Relaxed structures from a DFT study of Zr on Si's site at the I3 (T2) stacking fault on (0001) in Si (P63/mmc)

They can include metastable forms, forms that only their symmetry keeps from distorting, and reference structures, such as a clean host or a free molecule. Many lattices were held, and may come from another functional. Learned potentials proposed many of the starting structures, and made any amorphous part.

A periodic cell with the fault and a point defect at one site (239 Si and 1 Zr atoms), relaxed in r2SCAN:
240
Lattice="11.487 -6.632 0 0 13.264 0 0 0 31.6319" pbc="T T T"
Si 9.566 -3.316 0.021
Si -0.001 -0.001 0.013
Si 7.655 0 0.013
Si 11.482 0.003 0.021
Si 9.576 3.315 0.021
Si 3.827 6.629 0.013
Si 7.659 6.635 0.021
Si 1.911 9.942 0.021
Si 5.744 9.942 0.021
Si 3.826 -0.253 2.295
Si 1.693 3.44 2.295
Si 5.966 3.444 2.293
Si 9.537 -3.312 2.391
Si 7.658 -0.003 2.384
Si 11.465 0.027 2.391
Si 9.605 3.318 2.391
Si 3.827 6.633 2.384
Si 11.482 6.629 2.384
Si 7.676 6.659 2.391
Si 1.9 9.916 2.391
Si 5.756 9.916 2.391
Zr 3.831 2.213 3.13
Si 7.656 -4.421 3.201
Si 11.429 -4.427 3.197
Si 5.772 -1.152 3.196
Si 9.572 -1.106 3.19
Si 7.712 2.206 3.197
Si 9.569 5.525 3.19
Si 1.888 5.575 3.196
Si 5.766 5.576 3.197
Si -0.001 8.842 3.201
Si 3.828 8.842 3.19
Si 1.881 12.112 3.197
Si 11.482 -4.419 5.567
Si 5.74 -1.11 5.567
Si 9.571 -1.106 5.562
Si 7.659 2.213 5.567
Si 11.485 2.21 5.566
Si 1.908 5.526 5.567
Si 5.746 5.526 5.567
Si 9.571 5.526 5.561
Si 3.827 8.841 5.562
Si 7.656 8.842 5.566
Si 1.914 12.153 5.567
Si 3.826 2.209 5.733
Si 9.568 -3.316 6.366
Si 3.827 -0.029 6.4
Si 7.656 -0.001 6.362
Si 11.483 0 6.367
Si 1.889 3.329 6.4
Si 5.764 3.328 6.4
Si 9.572 3.316 6.366
Si 3.827 6.631 6.361
Si 7.658 6.632 6.366
Si 11.485 6.631 6.362
Si 1.912 9.944 6.367
Si 5.742 9.945 6.366
Si 9.568 -3.315 8.736
Si 0 0 8.734
Si 7.654 0 8.734
Si 11.483 0.001 8.736
Si 9.572 3.317 8.735
Si 3.827 6.629 8.733
Si 7.658 6.632 8.735
Si 1.913 9.944 8.736
Si 5.742 9.944 8.736
Si 3.827 -0.02 8.762
Si 1.896 3.325 8.762
Si 5.757 3.324 8.762
Si 11.476 -4.424 9.545
Si 5.749 -1.113 9.544
Si 9.569 -1.105 9.533
Si 3.827 2.21 9.529
Si 7.665 2.208 9.545
Si 11.485 2.21 9.534
Si 1.91 5.535 9.544
Si 5.744 5.535 9.545
Si 9.573 5.527 9.533
Si 3.828 8.84 9.533
Si 7.657 8.842 9.534
Si 1.906 12.151 9.545
Si 11.482 -4.424 11.911
Si 5.746 -1.108 11.911
Si 9.571 -1.106 11.904
Si 3.827 2.21 11.9
Si 7.66 2.208 11.911
Si 11.485 2.21 11.904
Si 1.913 5.53 11.911
Si 5.741 5.53 11.911
Si 9.571 5.526 11.904
Si 3.827 8.842 11.904
Si 7.656 8.842 11.904
Si 1.909 12.156 11.911
Si 9.569 -3.316 12.7
Si 3.827 -0.001 12.696
Si 7.659 -0.002 12.704
Si 11.484 0.001 12.7
Si 1.913 3.315 12.696
Si 5.742 3.315 12.696
Si 9.572 3.316 12.7
Si 3.827 6.634 12.703
Si 7.658 6.632 12.7
Si 11.483 6.63 12.704
Si 1.912 9.945 12.7
Si 5.742 9.945 12.7
Si 9.571 -3.316 15.049
Si 3.828 0 15.046
Si 11.485 0 15.049
Si 1.914 3.315 15.045
Si 5.742 3.315 15.046
Si 9.572 3.316 15.049
Si 7.658 6.632 15.049
Si 1.913 9.946 15.049
Si 5.742 9.946 15.049
Si 7.658 -0.001 15.051
Si 3.828 6.633 15.051
Si 11.485 6.631 15.051
Si 9.571 -5.527 15.842
Si 3.828 -2.211 15.839
Si 7.656 -2.212 15.842
Si 1.914 1.105 15.839
Si 5.742 1.105 15.839
Si 9.572 1.105 15.842
Si -0.001 4.42 15.839
Si 3.828 4.42 15.839
Si 7.657 4.421 15.839
Si 1.913 7.736 15.842
Si 5.743 7.737 15.842
Si -0.001 11.052 15.842
Si 3.828 -2.211 18.21
Si 7.657 -2.212 18.212
Si 1.914 1.105 18.209
Si 5.742 1.105 18.21
Si 9.572 1.104 18.212
Si 0 4.42 18.209
Si 3.828 4.42 18.21
Si 7.657 4.42 18.209
Si 1.914 7.736 18.212
Si 5.743 7.737 18.212
Si 9.572 7.736 18.212
Si -0.001 11.052 18.212
Si 5.743 -3.316 19.003
Si 9.572 -3.317 19.002
Si 0 0 19.003
Si 3.828 0 19.002
Si 7.657 0 19.003
Si 1.914 3.315 19.002
Si 5.743 3.315 19.003
Si 9.571 3.315 19.002
Si 0 6.631 19.003
Si 3.828 6.63 19.003
Si 7.657 6.631 19.002
Si 1.914 9.948 19.002
Si 5.742 -3.316 21.351
Si 9.572 -3.318 21.351
Si 0 -0.001 21.352
Si 3.828 -0.001 21.352
Si 7.656 -0.001 21.352
Si 1.914 3.314 21.352
Si 5.742 3.315 21.352
Si 9.571 3.314 21.351
Si 0 6.63 21.351
Si 3.828 6.629 21.352
Si 7.657 6.63 21.351
Si 1.914 9.947 21.351
Si 1.915 -1.106 22.145
Si 5.742 -1.106 22.145
Si 9.571 -1.107 22.141
Si 0 2.21 22.145
Si 3.828 2.21 22.146
Si 7.657 2.21 22.145
Si 1.914 5.524 22.145
Si 5.743 5.525 22.146
Si 9.572 5.526 22.141
Si -0.001 8.841 22.142
Si 3.828 8.841 22.141
Si 7.657 8.842 22.142
Si 1.915 -1.106 24.515
Si 5.741 -1.107 24.515
Si 9.572 -1.107 24.509
Si 0 2.211 24.515
Si 3.828 2.209 24.515
Si 7.656 2.21 24.515
Si 1.913 5.524 24.515
Si 5.743 5.524 24.515
Si 9.571 5.525 24.508
Si -0.001 8.841 24.509
Si 3.828 8.842 24.509
Si 7.657 8.842 24.509
Si 9.57 -3.316 25.307
Si 3.828 0 25.316
Si 7.658 -0.003 25.305
Si 11.484 -0.001 25.308
Si 1.915 3.314 25.316
Si 5.741 3.314 25.316
Si 9.573 3.316 25.307
Si 3.828 6.633 25.305
Si 7.659 6.632 25.307
Si 11.484 6.63 25.305
Si 1.913 9.945 25.308
Si 5.742 9.945 25.308
Si 9.567 -3.315 27.674
Si 3.828 0 27.686
Si 7.662 -0.005 27.67
Si 11.482 0.002 27.674
Si 1.914 3.314 27.686
Si 5.741 3.314 27.686
Si 9.575 3.316 27.674
Si 3.827 6.638 27.67
Si 7.66 6.634 27.674
Si 11.479 6.627 27.67
Si 1.913 9.943 27.674
Si 5.743 9.942 27.674
Si 11.478 -4.427 28.464
Si 5.75 -1.111 28.464
Si 9.573 -1.107 28.479
Si 3.828 2.21 28.498
Si 7.665 2.205 28.464
Si 1.913 5.535 28.464
Si 5.742 5.535 28.464
Si 9.569 5.524 28.479
Si -0.001 8.842 28.478
Si 3.828 8.844 28.479
Si 7.657 8.841 28.478
Si 1.905 12.153 28.464
Si 11.467 -4.428 30.827
Si 5.756 -1.119 30.827
Si 7.675 2.204 30.826
Si 11.486 2.21 30.848
Si 1.909 5.544 30.827
Si 5.746 5.544 30.826
Si 9.57 5.525 30.85
Si 3.828 8.842 30.85
Si 7.657 8.841 30.848
Si 1.899 12.145 30.827
Si 9.572 -1.106 30.85
Si 3.827 2.21 30.88
Si 3.827 -0.042 31.602
Si 1.877 3.335 31.602
Si 5.778 3.336 31.601

A periodic cell with the fault and a point defect at one site (239 Si and 1 Zr atoms), relaxed in r2SCAN:
240
Lattice="11.487 -6.632 0 0 13.264 0 0 0 31.6319" pbc="T T T"
Si 5.741 -3.314 0.037
Si 7.658 0 0.044
Si 5.749 3.32 0.037
Si 0 6.628 0.037
Si 3.829 6.632 0.044
Si 9.499 -3.233 0.06
Si 3.938 0.026 0.06
Si 9.541 3.211 0.06
Si 1.991 3.398 0.06
Si 7.551 6.657 0.06
Si 1.949 9.843 0.06
Si 0 0 1.991
Si 5.745 -3.317 2.404
Si 9.581 -3.314 2.415
Si 3.827 -0.008 2.415
Si 7.658 0 2.408
Si 1.907 3.318 2.415
Si 5.742 3.316 2.404
Si 9.567 3.322 2.415
Si 0 6.634 2.404
Si 3.829 6.632 2.409
Si 7.66 6.624 2.415
Si 1.921 9.954 2.415
Si 1.834 -1.058 3.101
Si 0 2.117 3.101
Si 9.654 5.574 3.101
Si 7.659 -4.421 3.195
Si 5.744 -1.108 3.206
Si 9.575 -1.104 3.206
Si 3.829 2.211 3.195
Si 7.656 2.212 3.206
Si 1.912 5.528 3.206
Si 5.744 5.524 3.206
Si 0 8.844 3.195
Si 3.832 8.845 3.206
Si 1.895 -1.095 5.494
Si -0.001 2.188 5.494
Si 9.591 5.537 5.494
Si 7.656 -4.421 5.562
Si 5.742 -1.106 5.57
Si 9.573 -1.106 5.57
Si 3.83 2.211 5.562
Si 7.657 2.211 5.57
Si 1.913 5.526 5.57
Si 5.744 5.526 5.57
Si -0.001 8.841 5.562
Si 3.828 8.844 5.57
Si 9.586 -3.328 6.338
Si -0.001 0 6.343
Si 3.811 -0.007 6.338
Si 1.899 3.304 6.338
Si 9.574 3.334 6.338
Si 7.674 6.625 6.338
Si 1.911 9.966 6.338
Si 5.744 -3.317 6.366
Si 7.657 0 6.367
Si 5.742 3.315 6.366
Si -0.001 6.633 6.366
Si 3.828 6.632 6.367
Si 9.577 -3.321 8.713
Si 3.821 -0.004 8.713
Si 7.657 -0.001 8.733
Si 11.486 0.002 8.732
Si 1.907 3.311 8.713
Si 5.74 3.314 8.732
Si 9.572 3.323 8.713
Si 3.827 6.631 8.733
Si 7.663 6.628 8.713
Si 11.486 6.631 8.714
Si 5.744 9.946 8.732
Si 1.913 9.955 8.713
Si 11.486 -4.426 9.522
Si 5.738 -1.104 9.523
Si 9.572 -1.111 9.523
Si 3.822 2.207 9.518
Si 7.661 2.213 9.523
Si 11.486 2.217 9.518
Si 1.912 5.521 9.523
Si 5.747 5.528 9.523
Si 9.575 5.528 9.522
Si 3.824 8.845 9.523
Si 7.662 8.839 9.518
Si 1.91 12.16 9.522
Si 11.486 -4.424 11.894
Si 5.74 -1.105 11.895
Si 9.571 -1.109 11.895
Si 3.826 2.209 11.891
Si 7.659 2.211 11.895
Si 11.486 2.212 11.891
Si 1.913 5.523 11.895
Si 5.745 5.527 11.895
Si 9.572 5.526 11.894
Si 3.825 8.843 11.895
Si 7.658 8.841 11.891
Si 1.912 12.159 11.894
Si 9.571 -3.319 12.691
Si 3.826 0 12.691
Si 7.657 -0.001 12.69
Si 11.485 0 12.689
Si 1.913 3.313 12.691
Si 5.741 3.315 12.689
Si 9.573 3.316 12.691
Si 3.828 6.631 12.69
Si 7.658 6.632 12.691
Si 11.485 6.631 12.692
Si 1.911 9.948 12.691
Si 5.743 9.947 12.688
Si 5.744 -3.317 15.042
Si 9.572 -3.317 15.043
Si 0 0 15.044
Si 3.828 0 15.043
Si 7.658 0 15.043
Si 1.914 3.315 15.043
Si 5.742 3.315 15.042
Si 9.573 3.316 15.043
Si 0 6.633 15.042
Si 3.829 6.632 15.043
Si 7.659 6.632 15.043
Si 1.913 9.948 15.043
Si 9.572 -5.527 15.84
Si 3.828 -2.211 15.837
Si 7.658 -2.212 15.839
Si 1.913 1.105 15.841
Si 5.742 1.104 15.839
Si 9.572 1.106 15.839
Si 0 4.421 15.838
Si 3.828 4.42 15.839
Si 7.657 4.421 15.838
Si 1.914 7.738 15.839
Si 5.744 7.736 15.839
Si -0.001 11.053 15.84
Si 9.574 -5.527 18.214
Si 3.829 -2.21 18.211
Si 7.661 -2.212 18.213
Si 1.914 1.105 18.214
Si 5.742 1.104 18.213
Si 9.573 1.108 18.213
Si 0.001 4.421 18.211
Si 3.828 4.42 18.213
Si 7.659 4.422 18.211
Si 1.915 7.74 18.213
Si 5.746 7.736 18.213
Si 0.001 11.054 18.214
Si 5.744 -3.316 19.006
Si 9.576 -3.317 19.011
Si 0.001 0 19.012
Si 3.827 -0.001 19.011
Si 7.659 0 19.006
Si 1.913 3.315 19.011
Si 5.744 3.316 19.006
Si 9.573 3.319 19.011
Si 0.001 6.632 19.006
Si 3.83 6.632 19.006
Si 7.661 6.631 19.011
Si 1.915 9.951 19.011
Si 5.744 -3.315 21.357
Si 9.577 -3.319 21.365
Si 0.001 0.001 21.366
Si 3.826 0 21.365
Si 7.659 0.001 21.358
Si 1.913 3.313 21.365
Si 5.746 3.317 21.357
Si 9.575 3.321 21.365
Si 0.001 6.631 21.357
Si 3.83 6.633 21.358
Si 7.663 6.632 21.365
Si 1.915 9.953 21.365
Si 7.658 -4.42 22.154
Si 1.91 -1.101 22.174
Si 5.744 -1.104 22.153
Si 9.574 -1.106 22.153
Si 0.001 2.205 22.174
Si 3.832 2.212 22.154
Si 7.66 2.212 22.153
Si 1.916 5.526 22.153
Si 5.746 5.528 22.153
Si 9.58 5.531 22.173
Si 0.002 8.841 22.154
Si 3.83 8.844 22.153
Si 7.659 -4.42 24.524
Si 5.746 -1.105 24.523
Si 9.575 -1.103 24.523
Si 3.832 2.212 24.524
Si 7.659 2.211 24.523
Si 1.916 5.529 24.523
Si 5.745 5.527 24.523
Si 0.002 8.843 24.524
Si 3.832 8.843 24.523
Si 1.916 -1.104 24.554
Si 0.002 2.211 24.554
Si 9.575 5.528 24.554
Si 5.744 -3.315 25.324
Si 9.568 -3.312 25.33
Si 3.836 0.004 25.33
Si 7.659 0.001 25.32
Si 1.922 3.32 25.33
Si 5.746 3.317 25.324
Si 9.574 3.31 25.33
Si 0.001 6.632 25.324
Si 3.83 6.633 25.32
Si 7.654 6.636 25.33
Si 1.916 9.943 25.33
Si 0.002 0.001 25.382
Si 5.737 -3.311 27.691
Si 9.56 -3.313 27.697
Si 3.839 0.012 27.697
Si 7.659 0.001 27.686
Si 1.93 3.319 27.697
Si 5.752 3.321 27.692
Si 9.579 3.304 27.697
Si 0.001 6.624 27.691
Si 3.831 6.633 27.686
Si 7.651 6.644 27.697
Si 1.91 9.936 27.697
Si 0.001 0.001 27.791
Si 7.649 -4.414 28.497
Si 5.751 -1.102 28.497
Si 9.569 -1.1 28.497
Si 3.841 2.218 28.497
Si 7.659 2.206 28.497
Si 1.921 5.532 28.497
Si 5.739 5.53 28.497
Si 0.002 8.831 28.497
Si 3.832 8.837 28.497
Si 1.985 -1.144 28.554
Si 0.002 2.291 28.553
Si 9.505 5.488 28.553
Zr 0 0 30.608
Si 7.651 -4.415 30.859
Si 2.193 -1.265 30.907
Si 5.793 -1.115 30.861
Si 9.556 -1.056 30.861
Si 3.84 2.217 30.86
Si 7.626 2.173 30.861
Si 0.001 2.533 30.906
Si 9.293 5.366 30.906
Si 5.695 5.518 30.861
Si 1.931 5.575 30.861
Si 0.002 8.833 30.859
Si 3.864 8.804 30.861

A periodic cell with the fault and a point defect at one site (239 Si and 1 Zr atoms), relaxed in r2SCAN:
240
Lattice="11.487 -6.632 0 0 13.264 0 0 0 31.6319" pbc="T T T"
Si 9.541 -3.271 0.028
Si 3.884 0.002 0.028
Si 7.658 -0.002 0.033
Si 5.745 3.315 0.022
Si 9.548 3.264 0.028
Si 1.947 3.36 0.028
Si 0 6.629 0.022
Si 3.829 6.63 0.033
Si 7.603 6.634 0.028
Si 1.94 9.895 0.028
Si 5.743 9.946 0.022
Si 9.574 -3.314 2.398
Si 3.832 -0.006 2.398
Si 7.659 -0.002 2.398
Si 1.913 3.318 2.398
Si 5.743 3.314 2.393
Si 9.568 3.313 2.399
Si 0 6.631 2.393
Si 3.829 6.63 2.398
Si 7.655 6.626 2.398
Si 1.919 9.945 2.398
Si 5.744 9.946 2.393
Si 0 13.262 2.567
Si 5.747 -1.108 3.198
Si 9.573 -1.105 3.198
Si 0 2.237 3.232
Si 3.83 2.209 3.193
Si 7.656 2.208 3.198
Si 1.915 5.527 3.198
Si 5.741 5.524 3.198
Si 9.549 5.511 3.232
Si 0 8.841 3.193
Si 3.832 8.84 3.198
Si 7.658 8.841 3.193
Si 1.939 12.143 3.232
Si 1.932 -1.117 5.594
Si 5.746 -1.109 5.567
Si 9.573 -1.104 5.568
Si 0 2.228 5.594
Si 3.827 2.208 5.566
Si 7.656 2.208 5.567
Si 1.915 5.528 5.567
Si 5.742 5.523 5.567
Si 9.556 5.516 5.594
Si 0.001 8.843 5.566
Si 3.832 8.84 5.567
Si 7.661 8.84 5.566
Si 9.566 -3.311 6.377
Si 3.839 0 6.377
Si 7.658 -0.002 6.366
Si 1.921 3.321 6.377
Si 5.742 3.313 6.365
Si 9.57 3.305 6.377
Si 0 6.633 6.366
Si 3.829 6.63 6.366
Si 7.649 6.632 6.377
Si 1.917 9.937 6.377
Si 5.746 9.945 6.365
Si 0 13.262 6.361
Si 9.569 -3.316 8.742
Si 3.833 0.001 8.742
Si 7.658 -0.002 8.734
Si 1.919 3.316 8.741
Si 5.744 3.314 8.734
Si 9.573 3.31 8.742
Si 0 6.63 8.734
Si 3.829 6.63 8.734
Si 7.655 6.633 8.742
Si 1.914 9.942 8.742
Si 5.744 9.946 8.734
Si 0 13.262 8.73
Si 7.656 -4.421 9.538
Si 5.746 -1.108 9.534
Si 9.573 -1.105 9.534
Si 0.001 2.209 9.531
Si 3.832 2.21 9.538
Si 7.657 2.208 9.534
Si 1.915 5.527 9.534
Si 5.742 5.524 9.534
Si 9.573 5.525 9.531
Si 0.001 8.838 9.539
Si 3.831 8.84 9.534
Si 1.915 12.157 9.531
Si 5.744 -1.107 11.903
Si 9.573 -1.106 11.903
Si 0 2.209 11.9
Si 3.83 2.21 11.906
Si 7.657 2.209 11.903
Si 1.914 5.526 11.903
Si 5.743 5.524 11.903
Si 9.573 5.525 11.9
Si 0 8.84 11.906
Si 3.83 8.841 11.903
Si 7.657 8.842 11.906
Si 1.914 12.157 11.9
Si 9.573 -3.318 12.694
Si 3.829 -0.002 12.694
Si 7.658 -0.002 12.696
Si 1.914 3.314 12.694
Si 5.744 3.315 12.698
Si 9.572 3.315 12.694
Si 0 6.63 12.698
Si 3.829 6.63 12.696
Si 7.658 6.63 12.694
Si 1.915 9.947 12.694
Si 5.743 9.947 12.698
Si 0 13.262 12.694
Si 5.744 -3.317 15.046
Si 9.573 -3.318 15.043
Si 3.829 -0.001 15.043
Si 7.658 -0.001 15.044
Si 1.914 3.314 15.043
Si 5.744 3.315 15.046
Si 9.573 3.315 15.043
Si 0 6.63 15.046
Si 3.829 6.631 15.044
Si 7.659 6.631 15.043
Si 1.915 9.947 15.043
Si 0 13.262 15.044
Si 3.829 -2.212 15.836
Si 7.659 -2.212 15.836
Si 1.914 1.104 15.836
Si 5.743 1.104 15.836
Si 9.572 1.105 15.836
Si 0 4.419 15.836
Si 3.828 4.42 15.836
Si 7.659 4.42 15.836
Si 1.915 7.737 15.836
Si 5.744 7.736 15.836
Si 9.573 7.736 15.836
Si 0 11.052 15.836
Si 3.829 -2.212 18.206
Si 7.659 -2.212 18.206
Si 1.914 1.104 18.207
Si 5.742 1.103 18.206
Si 9.572 1.105 18.206
Si 0 4.419 18.206
Si 3.828 4.42 18.206
Si 7.659 4.42 18.206
Si 1.915 7.737 18.206
Si 5.745 7.735 18.206
Si 9.573 7.736 18.207
Si 0 11.052 18.207
Si 5.744 -3.317 18.995
Si 9.574 -3.318 19
Si 3.829 -0.002 19
Si 7.658 -0.001 18.996
Si 1.914 3.314 19
Si 5.744 3.315 18.995
Si 9.572 3.316 19
Si 0 6.63 18.995
Si 3.829 6.631 18.996
Si 7.659 6.63 19
Si 1.915 9.948 19
Si 0 13.262 19.001
Si 9.574 -3.318 21.349
Si 3.828 -0.003 21.35
Si 7.658 -0.002 21.344
Si 1.913 3.315 21.349
Si 5.744 3.315 21.343
Si 9.572 3.316 21.35
Si 0 6.63 21.343
Si 3.829 6.63 21.344
Si 7.659 6.629 21.35
Si 1.915 9.948 21.35
Si 5.743 9.947 21.343
Si 0 -0.001 21.351
Si 5.745 -1.108 22.138
Si 9.573 -1.105 22.138
Si 0 2.208 22.147
Si 3.831 2.21 22.136
Si 7.656 2.208 22.138
Si 1.914 5.527 22.138
Si 5.742 5.524 22.138
Si 9.574 5.526 22.147
Si 0 8.839 22.136
Si 3.831 8.84 22.138
Si 7.656 8.842 22.136
Si 1.913 12.158 22.147
Si 1.914 -1.106 24.519
Si 5.748 -1.109 24.506
Si 9.572 -1.102 24.506
Si 0 2.209 24.518
Si 3.836 2.212 24.502
Si 7.655 2.206 24.506
Si 1.915 5.529 24.506
Si 5.74 5.523 24.506
Si 9.573 5.526 24.519
Si 0 8.834 24.502
Si 3.833 8.838 24.506
Si 7.652 8.844 24.502
Si 9.565 -3.313 25.296
Si 3.837 0.003 25.296
Si 7.658 -0.002 25.31
Si 1.923 3.319 25.296
Si 5.746 3.315 25.311
Si 9.573 3.305 25.296
Si 0 6.628 25.311
Si 3.829 6.63 25.309
Si 7.65 6.635 25.296
Si 1.915 9.937 25.296
Si 5.741 9.947 25.311
Si 0 13.263 25.33
Si 9.558 -3.305 27.658
Si 3.847 0.003 27.659
Si 7.658 -0.002 27.679
Si 1.929 3.327 27.658
Si 5.744 3.314 27.682
Si 9.568 3.295 27.658
Si 0 6.63 27.682
Si 3.829 6.63 27.679
Si 7.64 6.636 27.658
Si 1.919 9.927 27.658
Si 5.743 9.946 27.682
Si 0 13.262 27.712
Si 0 2.25 28.433
Si 9.537 5.504 28.433
Si 1.951 12.136 28.434
Si 5.749 -1.108 28.484
Si 9.571 -1.103 28.484
Si 3.828 2.208 28.477
Si 7.655 2.205 28.484
Si 1.917 5.529 28.484
Si 5.739 5.524 28.484
Si 0 8.842 28.477
Si 3.832 8.837 28.484
Si 7.659 8.84 28.477
Si 3.832 2.21 30.848
Si 0.001 2.464 30.757
Si 9.353 5.397 30.758
Si 0.001 8.838 30.848
Si 7.656 8.842 30.848
Si 2.134 12.03 30.758
Si 5.777 -1.112 30.855
Si 9.559 -1.076 30.854
Si 7.638 2.181 30.855
Si 5.71 5.521 30.855
Si 1.928 5.556 30.855
Si 3.85 8.813 30.854
Zr 0 -0.001 31.596
